Relaxed structures: Pna21 ZnGeN2(010) on R-3m Bi2Te3(0001)

3 cells of ZnGeN2(010) on 5 of Bi2Te3(0001), with [101] along [10-10]; the film is strained by +2.5% and −3.6% in the plane and +0.8% along its normal. The learned potential PET-MAD placed the film on the substrate, for up to three pairs of terminations. DFT then relaxed up to 6 Å on each side of the interface, with the rest of the substrate held and the rest of the film rigid, and the same atoms of each slab alone.

The interface (30 Bi, 36 Ge, 72 N, 45 Te and 36 Zn atoms), relaxed in r2SCAN+rVV10:
219
Lattice="0 7.6092 0 -10.983 -3.8046 0 0 0 64" pbc="T T F"
Te -10.976 -3.8 7.429
Te -8.779 0.005 7.429
Te -4.386 0.005 7.429
Te -6.583 3.81 7.429
Te -2.189 3.81 7.429
Bi -8.78 -2.531 9.136
Bi -10.976 1.273 9.136
Bi -6.583 1.273 9.136
Bi -2.19 1.273 9.136
Bi -4.386 5.078 9.136
Te -10.979 -1.264 11.2
Te -6.586 -1.264 11.2
Te -8.783 2.54 11.2
Te -4.39 2.54 11.2
Te -2.193 6.345 11.2
Bi -8.786 0 13.236
Bi -4.393 0 13.236
Bi 0 0 13.236
Bi -6.59 3.805 13.236
Bi -2.197 3.805 13.236
Te -8.786 -2.536 14.956
Te -6.59 1.268 14.956
Te -2.197 1.268 14.956
Te -4.393 5.073 14.956
Te 0 5.073 14.956
Te -6.59 -1.268 17.968
Te -8.786 2.536 17.968
Te -4.393 2.536 17.968
Te 0 2.536 17.968
Te -2.197 6.341 17.968
Bi -8.786 0 19.687
Bi -4.393 0 19.687
Bi 0 0 19.687
Bi -6.59 3.805 19.687
Bi -2.197 3.805 19.687
Te -8.786 -2.536 21.725
Te -6.59 1.268 21.725
Te -2.197 1.268 21.725
Te -4.393 5.073 21.725
Te 0 5.073 21.725
Bi -6.59 -1.268 23.764
Bi -8.786 2.536 23.764
Bi -4.393 2.536 23.764
Bi 0 2.536 23.764
Bi -2.197 6.341 23.764
Te -8.786 0 25.483
Te -4.393 0 25.483
Te 0 0 25.483
Te -6.59 3.805 25.483
Te -2.197 3.805 25.483
Te -8.786 -2.536 28.495
Te -6.59 1.268 28.495
Te -2.197 1.268 28.495
Te -4.393 5.073 28.495
Te 0 5.073 28.495
Bi -6.59 -1.268 30.214
Bi -8.786 2.536 30.214
Bi -4.393 2.536 30.214
Bi 0 2.536 30.214
Bi -2.197 6.341 30.214
Te -10.958 -3.789 32.243
Te -4.449 -0.017 32.23
Te -8.742 -0.037 32.251
Te -6.577 3.809 32.291
Te -2.221 3.841 32.253
Bi -2.229 1.23 34.205
Bi -0.031 5.046 34.211
Bi -8.723 -2.595 34.339
Bi -4.407 5.094 34.306
Bi -6.625 1.236 34.398
Te -0.1 2.491 35.855
Te -2.091 6.373 35.927
Te -4.362 2.566 35.991
Te -6.595 -1.255 36.116
Te -8.838 2.472 36.081
N -10.397 0.427 38.525
N -3.121 0.374 38.498
N -6.727 4.174 38.489
Zn -4.497 1.72 38.69
Zn -0.829 5.498 38.747
N -10 -2.667 38.781
Zn -8.104 -2.121 38.756
N -6.38 1.112 38.767
Ge -7.423 2.577 38.814
N -2.724 4.924 38.793
Ge -3.733 -1.212 38.941
Ge -0.044 2.612 38.86
N -8.697 2.507 40.147
N -1.376 2.492 40.128
N -5.068 -1.32 40.178
Ge -6.386 0.016 40.24
Zn -9.399 0.629 40.234
Zn -2.085 0.621 40.208
Ge -10.03 3.817 40.237
Ge -2.719 3.796 40.243
Zn -5.753 4.394 40.217
N -4.333 2.933 40.343
N -0.671 6.763 40.342
N -7.997 -0.855 40.352
N -9.826 -2.762 41.79
N -6.167 1.044 41.789
N -2.5 4.842 41.785
Ge -8.191 -1.91 41.882
Zn -3.941 -1.308 41.896
Ge -4.531 1.889 41.877
Zn -7.604 2.504 41.877
Zn -0.281 2.501 41.879
Ge -0.868 5.702 41.875
N -10.513 0.59 41.965
N -3.187 0.587 41.959
N -6.852 4.393 41.965
N -8.216 -0.836 43.393
N -4.553 2.967 43.389
N -0.895 6.772 43.39
Zn -6.362 -0.036 43.495
Ge -9.456 0.567 43.478
Ge -2.133 0.565 43.475
Zn -10.022 3.767 43.496
Zn -2.699 3.767 43.497
Ge -5.794 4.368 43.476
N -4.996 -1.57 43.581
N -8.657 2.235 43.581
N -1.335 2.235 43.581
N -10.488 0.333 45.004
N -3.166 0.333 45.004
N -6.827 4.138 45.004
Zn -8.197 -1.937 45.098
Ge -3.966 -1.335 45.108
Zn -4.536 1.868 45.098
Ge -7.627 2.469 45.108
Ge -0.305 2.469 45.108
Zn -0.875 5.672 45.098
N -10.049 -2.741 45.2
N -6.388 1.064 45.2
N -2.727 4.868 45.2
N -5.026 -1.317 46.622
N -8.687 2.488 46.622
N -1.365 2.488 46.622
Ge -6.361 -0.008 46.715
Zn -9.444 0.592 46.727
Zn -2.122 0.592 46.727
Ge -10.022 3.797 46.715
Ge -2.7 3.797 46.715
Zn -5.783 4.397 46.727
N -7.992 -0.859 46.819
N -4.331 2.946 46.819
N -0.67 6.75 46.819
N -9.822 -2.76 48.24
N -6.161 1.044 48.24
N -2.5 4.849 48.24
Ge -8.192 -1.909 48.345
Zn -3.951 -1.31 48.332
Ge -4.531 1.896 48.345
Zn -7.612 2.495 48.332
Zn -0.29 2.495 48.332
Ge -0.87 5.7 48.345
N -10.517 0.585 48.437
N -3.195 0.585 48.437
N -6.856 4.39 48.437
N -8.218 -0.839 49.86
N -4.557 2.966 49.86
N -0.896 6.77 49.86
Zn -6.366 -0.034 49.961
Ge -9.457 0.567 49.95
Ge -2.135 0.567 49.95
Zn -10.027 3.77 49.961
Zn -2.705 3.77 49.961
Ge -5.796 4.372 49.95
N -4.996 -1.57 50.054
N -8.657 2.235 50.054
N -1.335 2.235 50.054
N -10.488 0.333 51.477
N -3.166 0.333 51.477
N -6.827 4.138 51.477
Zn -8.197 -1.937 51.571
Ge -3.966 -1.335 51.581
Zn -4.536 1.868 51.571
Ge -7.627 2.469 51.581
Ge -0.305 2.469 51.581
Zn -0.875 5.672 51.571
N -10.049 -2.741 51.673
N -6.388 1.064 51.673
N -2.727 4.868 51.673
N -5.016 -1.315 53.101
N -8.677 2.49 53.101
N -1.355 2.49 53.101
Ge -6.356 -0.007 53.18
Zn -9.437 0.598 53.163
Zn -2.115 0.598 53.163
Ge -10.016 3.797 53.18
Ge -2.695 3.797 53.18
Zn -5.776 4.403 53.163
N -7.992 -0.859 53.281
N -4.331 2.945 53.281
N -0.67 6.75 53.281
N -9.817 -2.766 54.719
N -6.156 1.039 54.719
N -2.495 4.844 54.719
Ge -8.208 -1.896 54.827
Ge -4.547 1.909 54.827
Ge -0.886 5.713 54.827
Zn -3.913 -1.291 54.854
N -10.54 0.588 54.919
N -3.217 0.588 54.919
Zn -7.574 2.514 54.854
Zn -0.252 2.514 54.854
N -6.879 4.392 54.919
Ge -9.185 0.699 56.142
Ge -1.863 0.699 56.142
Ge -5.524 4.504 56.142
N -8.197 -0.781 56.297
Zn -6.308 -0.257 56.283
N -4.536 3.023 56.297
Zn -9.969 3.547 56.283
Zn -2.647 3.547 56.283
N -0.875 6.828 56.297
N -4.927 -1.52 56.597
N -8.588 2.285 56.597
N -1.266 2.285 56.597

The strained slab of Pna21 ZnGeN2(010) alone (36 Ge, 72 N and 36 Zn atoms), relaxed in r2SCAN+rVV10:
144
Lattice="0 7.6092 0 -10.983 -3.8046 0 0 0 32" pbc="T T F"
N -10.407 0.389 6.933
N -3.085 0.389 6.933
N -6.746 4.194 6.933
N -10.023 -2.674 7.239
Zn -8.13 -2.145 7.246
N -6.362 1.13 7.239
Zn -4.469 1.659 7.246
N -2.701 4.935 7.239
Zn -0.808 5.464 7.245
Ge -3.699 -1.197 7.371
Ge -7.36 2.608 7.371
Ge -0.038 2.608 7.371
N -5.046 -1.308 8.618
N -8.707 2.496 8.618
N -1.385 2.496 8.618
Ge -6.377 0.012 8.703
Zn -9.405 0.618 8.672
Zn -2.083 0.618 8.672
Ge -10.038 3.817 8.703
Ge -2.716 3.816 8.703
Zn -5.744 4.423 8.672
N -7.992 -0.852 8.816
N -4.331 2.952 8.816
N -0.67 6.757 8.816
N -9.825 -2.757 10.255
N -6.164 1.048 10.255
N -2.503 4.852 10.255
Ge -8.19 -1.904 10.35
Zn -3.943 -1.299 10.357
N -10.51 0.595 10.428
N -3.188 0.595 10.428
Ge -4.529 1.9 10.351
Zn -7.604 2.506 10.357
Zn -0.282 2.506 10.357
N -6.849 4.4 10.428
Ge -0.868 5.705 10.35
N -8.217 -0.831 11.861
Ge -9.457 0.571 11.944
Ge -2.135 0.571 11.944
N -4.556 2.974 11.861
Ge -5.796 4.376 11.944
N -0.895 6.778 11.861
N -4.998 -1.563 12.05
Zn -6.362 -0.03 11.964
N -8.659 2.241 12.05
N -1.337 2.241 12.05
Zn -10.023 3.774 11.964
Zn -2.701 3.774 11.964
N -10.49 0.34 13.473
N -3.168 0.34 13.473
N -6.829 4.144 13.473
Zn -8.198 -1.931 13.567
Ge -3.968 -1.329 13.577
Zn -4.537 1.874 13.567
Ge -7.629 2.476 13.577
Ge -0.307 2.476 13.577
Zn -0.876 5.679 13.567
N -10.051 -2.735 13.668
N -6.39 1.07 13.668
N -2.729 4.875 13.668
N -5.028 -1.31 15.09
N -8.689 2.494 15.09
N -1.367 2.494 15.09
Ge -6.363 -0.001 15.184
Zn -9.446 0.598 15.196
Zn -2.124 0.599 15.196
Ge -10.024 3.803 15.184
Ge -2.702 3.804 15.184
Zn -5.785 4.403 15.196
N -7.994 -0.852 15.287
N -4.333 2.952 15.287
N -0.672 6.757 15.287
N -9.824 -2.754 16.708
N -6.163 1.051 16.708
N -2.502 4.855 16.708
Ge -8.194 -1.903 16.813
Zn -3.953 -1.303 16.801
Ge -4.533 1.902 16.813
Zn -7.614 2.501 16.801
Zn -0.292 2.501 16.801
Ge -0.872 5.707 16.813
N -10.519 0.592 16.905
N -3.197 0.592 16.905
N -6.858 4.396 16.905
N -8.219 -0.832 18.329
N -4.558 2.972 18.329
N -0.897 6.777 18.329
Zn -6.368 -0.028 18.43
Ge -9.459 0.574 18.419
Ge -2.137 0.574 18.419
Zn -10.029 3.777 18.43
Zn -2.707 3.777 18.43
Ge -5.798 4.378 18.419
N -4.998 -1.563 18.523
N -8.659 2.241 18.523
N -1.337 2.241 18.523
N -10.49 0.34 19.945
N -3.168 0.34 19.945
N -6.829 4.144 19.945
Zn -8.198 -1.931 20.039
Ge -3.968 -1.329 20.05
Zn -4.537 1.874 20.039
Ge -7.629 2.476 20.05
Ge -0.307 2.476 20.05
Zn -0.876 5.679 20.039
N -10.051 -2.735 20.141
N -6.39 1.07 20.141
N -2.729 4.875 20.141
N -5.018 -1.308 21.57
Ge -6.357 -0.001 21.648
Zn -9.439 0.605 21.631
Zn -2.117 0.605 21.631
N -8.679 2.497 21.57
N -1.357 2.496 21.57
Ge -10.018 3.803 21.648
Ge -2.696 3.804 21.648
Zn -5.778 4.409 21.631
N -7.994 -0.853 21.749
N -4.333 2.952 21.749
N -0.672 6.756 21.749
N -9.819 -2.759 23.188
N -6.158 1.045 23.188
N -2.497 4.85 23.188
Ge -8.21 -1.889 23.296
Zn -3.915 -1.284 23.323
Ge -4.549 1.915 23.296
Zn -7.576 2.52 23.323
Zn -0.254 2.52 23.323
Ge -0.888 5.72 23.296
N -10.541 0.594 23.388
N -3.219 0.594 23.388
N -6.88 4.399 23.388
Ge -9.186 0.706 24.611
Ge -1.864 0.706 24.611
Ge -5.525 4.51 24.611
N -8.198 -0.775 24.766
Zn -6.309 -0.251 24.752
N -4.537 3.03 24.766
Zn -9.97 3.554 24.752
Zn -2.649 3.554 24.752
N -0.876 6.834 24.766
N -4.928 -1.514 25.066
N -8.589 2.291 25.066
N -1.267 2.291 25.066

The interface (30 Bi, 36 Ge, 72 N, 45 Te and 36 Zn atoms), relaxed in r2SCAN+rVV10:
219
Lattice="0 7.6092 0 -10.983 -3.8046 0 0 0 64" pbc="T T F"
Te -10.976 -3.8 7.458
Te -8.779 0.005 7.458
Te -4.386 0.005 7.458
Te -6.583 3.81 7.458
Te -2.189 3.81 7.458
Bi -8.78 -2.531 9.165
Bi -10.976 1.273 9.165
Bi -6.583 1.273 9.165
Bi -2.19 1.273 9.165
Bi -4.386 5.078 9.165
Te -10.979 -1.264 11.229
Te -6.586 -1.264 11.229
Te -8.783 2.54 11.229
Te -4.39 2.54 11.229
Te -2.193 6.345 11.229
Bi -8.786 0 13.265
Bi -4.393 0 13.265
Bi 0 0 13.265
Bi -6.59 3.805 13.265
Bi -2.197 3.805 13.265
Te -8.786 -2.536 14.984
Te -6.59 1.268 14.984
Te -2.197 1.268 14.984
Te -4.393 5.073 14.984
Te 0 5.073 14.984
Te -6.59 -1.268 17.997
Te -8.786 2.536 17.997
Te -4.393 2.536 17.997
Te 0 2.536 17.997
Te -2.197 6.341 17.997
Bi -8.786 0 19.716
Bi -4.393 0 19.716
Bi 0 0 19.716
Bi -6.59 3.805 19.716
Bi -2.197 3.805 19.716
Te -8.786 -2.536 21.754
Te -6.59 1.268 21.754
Te -2.197 1.268 21.754
Te -4.393 5.073 21.754
Te 0 5.073 21.754
Bi -6.59 -1.268 23.793
Bi -8.786 2.536 23.793
Bi -4.393 2.536 23.793
Bi 0 2.536 23.793
Bi -2.197 6.341 23.793
Te -8.786 0 25.511
Te -4.393 0 25.511
Te 0 0 25.511
Te -6.59 3.805 25.511
Te -2.197 3.805 25.511
Te -8.786 -2.536 28.524
Te -6.59 1.268 28.524
Te -2.197 1.268 28.524
Te -4.393 5.073 28.524
Te 0 5.073 28.524
Bi -6.59 -1.268 30.243
Bi -8.786 2.536 30.243
Bi -4.393 2.536 30.243
Bi 0 2.536 30.243
Bi -2.197 6.341 30.243
Te -8.781 -0.001 32.269
Te -4.382 0.003 32.298
Te -0.033 0.042 32.302
Te -6.548 3.789 32.28
Te -2.237 3.774 32.264
Bi -8.775 -2.549 34.264
Bi -2.192 1.316 34.3
Bi -0.031 5.048 34.269
Bi -6.547 1.225 34.376
Bi -4.468 5.079 34.397
Te -10.909 -1.245 35.944
Te -8.87 2.48 35.929
Te -6.603 -1.294 36.112
Te -4.457 2.587 36.126
Te -2.157 6.375 36.051
N -4.202 0.339 38.534
N -7.852 4.215 38.548
N -0.567 4.182 38.537
Zn -4.855 -1.466 38.744
N -3.604 4.659 38.745
N -10.909 -2.943 38.774
N -7.231 0.882 38.752
Ge -5.521 1.463 38.828
Zn -8.483 2.374 38.752
Zn -1.146 2.373 38.84
Ge -1.907 5.304 38.754
Ge -9.208 -2.353 38.898
N -5.39 2.758 40.139
N -1.743 6.552 40.129
N -9.061 -1.018 40.15
Ge -7.417 -0.195 40.247
Zn -10.483 0.436 40.188
Zn -3.143 0.404 40.193
Ge -3.761 3.604 40.247
Zn -6.79 4.226 40.207
Ge -0.115 7.384 40.258
N -6.083 -1.497 40.364
N -9.734 2.303 40.352
N -2.431 2.294 40.374
N -7.445 0.867 41.782
N -0.131 0.858 41.785
N -3.792 4.668 41.783
Zn -9.258 -2.146 41.907
Ge -5.013 -1.52 41.873
Zn -5.588 1.66 41.898
Ge -8.672 2.281 41.87
Ge -1.356 2.278 41.882
Zn -1.936 5.462 41.887
N -4.209 0.147 41.966
N -0.553 3.948 41.965
N -7.873 3.953 41.964
N -6.05 -1.757 43.395
N -9.71 2.046 43.391
N -2.392 2.046 43.401
Zn -7.416 -0.228 43.482
Ge -10.51 0.378 43.489
Ge -3.187 0.376 43.492
Zn -3.756 3.577 43.483
Ge -6.848 4.183 43.49
Zn -0.095 7.377 43.487
N -9.273 -1.029 43.582
N -5.612 2.776 43.582
N -1.951 6.58 43.582
N -4.25 0.395 45.004
N -7.911 4.2 45.004
N -0.589 4.2 45.004
Ge -9.246 -2.1 45.098
Zn -5.007 -1.5 45.109
Ge -5.585 1.704 45.098
Zn -8.668 2.304 45.109
Zn -1.346 2.304 45.109
Ge -1.924 5.509 45.098
N -10.877 -2.951 45.201
N -7.215 0.853 45.201
N -3.555 4.658 45.201
N -9.046 -1.048 46.622
N -5.385 2.756 46.622
N -1.724 6.561 46.622
Ge -7.416 -0.197 46.727
Zn -10.497 0.402 46.715
Zn -3.175 0.402 46.715
Ge -3.755 3.608 46.727
Zn -6.836 4.207 46.715
Ge -0.094 7.412 46.727
N -6.08 -1.507 46.819
N -9.741 2.297 46.819
N -2.419 2.297 46.819
N -7.441 0.873 48.242
N -0.119 0.873 48.242
N -3.78 4.678 48.242
Zn -9.251 -2.127 48.343
Ge -5.02 -1.526 48.333
Zn -5.59 1.678 48.343
Ge -8.681 2.279 48.333
Ge -1.359 2.279 48.333
Zn -1.929 5.482 48.343
N -4.22 0.142 48.437
N -7.881 3.947 48.437
N -0.559 3.947 48.437
N -6.051 -1.759 49.859
N -9.712 2.045 49.859
N -2.39 2.045 49.859
Zn -7.42 -0.225 49.953
Ge -10.512 0.377 49.963
Ge -3.19 0.377 49.963
Zn -3.759 3.58 49.953
Ge -6.851 4.181 49.963
Zn -0.098 7.384 49.953
N -9.273 -1.029 50.055
N -5.612 2.776 50.055
N -1.951 6.58 50.055
N -4.25 0.395 51.477
N -7.911 4.2 51.477
N -0.589 4.2 51.477
Ge -9.246 -2.1 51.571
Zn -5.007 -1.5 51.582
Ge -5.585 1.704 51.571
Zn -8.668 2.304 51.582
Zn -1.346 2.304 51.582
Ge -1.924 5.509 51.571
N -10.877 -2.951 51.674
N -7.215 0.853 51.674
N -3.555 4.658 51.674
N -9.047 -1.057 53.103
Zn -10.479 0.407 53.147
Zn -3.157 0.407 53.147
N -5.386 2.747 53.103
Zn -6.818 4.212 53.147
N -1.725 6.552 53.103
Ge -7.412 -0.204 53.185
Ge -3.751 3.601 53.185
Ge -0.09 7.405 53.185
N -6.065 -1.505 53.29
N -9.726 2.299 53.29
N -2.404 2.299 53.29
N -7.433 0.859 54.713
N -0.111 0.86 54.713
N -3.772 4.664 54.713
Ge -4.996 -1.53 54.812
Ge -8.657 2.275 54.812
Ge -1.335 2.275 54.812
Zn -9.267 -2.155 54.885
N -4.237 0.152 54.926
Zn -5.606 1.65 54.885
N -7.898 3.956 54.926
N -0.576 3.956 54.926
Zn -1.945 5.455 54.885
Zn -7.467 -0.484 56.249
Ge -10.234 0.329 56.171
Ge -2.912 0.329 56.171
Zn -3.806 3.321 56.249
Ge -6.573 4.134 56.171
Zn -0.145 7.125 56.249
N -6.035 -1.761 56.327
N -9.696 2.044 56.327
N -2.374 2.044 56.327
N -9.265 -1.058 56.568
N -5.604 2.746 56.568
N -1.943 6.551 56.568

The strained slab of Pna21 ZnGeN2(010) alone (36 Ge, 72 N and 36 Zn atoms), relaxed in r2SCAN+rVV10:
144
Lattice="0 7.6092 0 -10.983 -3.8046 0 0 0 32" pbc="T T F"
N -4.198 0.388 6.973
N -7.859 4.193 6.973
N -0.537 4.193 6.973
N -10.909 -2.934 7.217
N -7.248 0.87 7.217
N -3.587 4.675 7.217
Ge -9.203 -2.373 7.345
Zn -4.785 -1.421 7.263
Ge -5.542 1.431 7.345
Zn -8.446 2.384 7.263
Zn -1.124 2.383 7.263
Ge -1.881 5.236 7.345
N -9.063 -1.038 8.609
Zn -10.463 0.432 8.648
Zn -3.141 0.432 8.648
N -5.402 2.766 8.609
Zn -6.802 4.237 8.648
N -1.741 6.571 8.609
Ge -7.431 -0.204 8.714
Ge -3.77 3.601 8.714
Ge -0.109 7.405 8.714
N -6.082 -1.495 8.827
N -9.743 2.31 8.827
N -2.421 2.31 8.827
N -7.454 0.867 10.25
N -0.132 0.867 10.25
N -3.793 4.671 10.25
Ge -5.017 -1.517 10.342
Ge -8.678 2.287 10.342
Ge -1.356 2.287 10.342
Zn -9.259 -2.143 10.375
N -4.212 0.152 10.428
Zn -5.598 1.661 10.375
N -7.873 3.957 10.428
N -0.55 3.957 10.428
Zn -1.937 5.466 10.375
N -6.053 -1.752 11.864
N -9.714 2.053 11.864
N -2.392 2.053 11.864
N -9.275 -1.022 12.05
Zn -7.419 -0.224 11.952
Ge -10.512 0.384 11.956
Ge -3.191 0.384 11.956
N -5.615 2.782 12.05
Zn -3.758 3.581 11.952
Ge -6.852 4.189 11.956
N -1.954 6.587 12.05
Zn -0.097 7.385 11.952
N -4.252 0.402 13.472
N -7.913 4.207 13.472
N -0.591 4.206 13.472
Ge -9.248 -2.093 13.565
Zn -5.009 -1.494 13.577
Ge -5.587 1.711 13.565
Zn -8.67 2.311 13.577
Zn -1.348 2.311 13.577
Ge -1.926 5.516 13.565
N -10.879 -2.945 13.669
N -7.218 0.86 13.669
N -3.557 4.665 13.669
N -9.048 -1.042 15.09
N -5.387 2.763 15.09
N -1.726 6.568 15.09
Ge -7.418 -0.19 15.195
Zn -10.499 0.409 15.182
Zn -3.178 0.409 15.182
Ge -3.757 3.614 15.195
Zn -6.838 4.214 15.182
Ge -0.096 7.419 15.195
N -6.083 -1.5 15.287
N -9.744 2.304 15.287
N -2.422 2.304 15.287
N -7.444 0.88 16.71
N -0.122 0.88 16.71
N -3.783 4.684 16.71
Zn -9.253 -2.12 16.811
Ge -5.023 -1.519 16.8
Zn -5.592 1.684 16.811
Ge -8.684 2.286 16.8
Ge -1.362 2.286 16.8
Zn -1.931 5.489 16.811
N -4.222 0.149 16.904
N -7.883 3.954 16.904
N -0.561 3.954 16.904
N -6.053 -1.753 18.327
N -9.714 2.052 18.327
N -2.392 2.052 18.327
Zn -7.423 -0.218 18.421
Ge -10.515 0.384 18.431
Ge -3.193 0.384 18.431
Zn -3.762 3.586 18.421
Ge -6.854 4.188 18.431
Zn -0.101 7.391 18.421
N -9.275 -1.022 18.523
N -5.615 2.782 18.523
N -1.954 6.587 18.523
N -4.252 0.402 19.945
N -7.913 4.207 19.945
N -0.591 4.206 19.945
Ge -9.248 -2.093 20.038
Zn -5.009 -1.494 20.05
Ge -5.587 1.711 20.038
Zn -8.67 2.311 20.05
Zn -1.348 2.311 20.05
Ge -1.926 5.516 20.038
N -10.879 -2.945 20.142
N -7.218 0.86 20.142
N -3.557 4.665 20.142
N -9.05 -1.051 21.57
Zn -10.482 0.414 21.615
Zn -3.16 0.414 21.615
N -5.389 2.754 21.57
Zn -6.821 4.219 21.615
N -1.728 6.558 21.57
Ge -7.415 -0.197 21.653
Ge -3.753 3.607 21.653
Ge -0.093 7.412 21.653
N -6.068 -1.499 21.758
N -9.729 2.306 21.758
N -2.407 2.306 21.758
N -7.436 0.866 23.181
N -0.114 0.866 23.181
N -3.775 4.671 23.181
Ge -4.999 -1.523 23.28
Ge -8.66 2.281 23.28
Ge -1.338 2.281 23.28
Zn -9.269 -2.148 23.352
N -4.24 0.158 23.393
Zn -5.608 1.657 23.352
N -7.901 3.963 23.393
N -0.579 3.963 23.393
Zn -1.947 5.461 23.352
Ge -10.237 0.336 24.638
Ge -2.915 0.336 24.638
Ge -6.576 4.141 24.638
Zn -7.47 -0.477 24.717
Zn -3.809 3.327 24.717
Zn -0.148 7.132 24.717
N -6.038 -1.754 24.794
N -9.699 2.05 24.794
N -2.377 2.05 24.794
N -9.268 -1.051 25.035
N -5.607 2.753 25.035
N -1.946 6.558 25.035
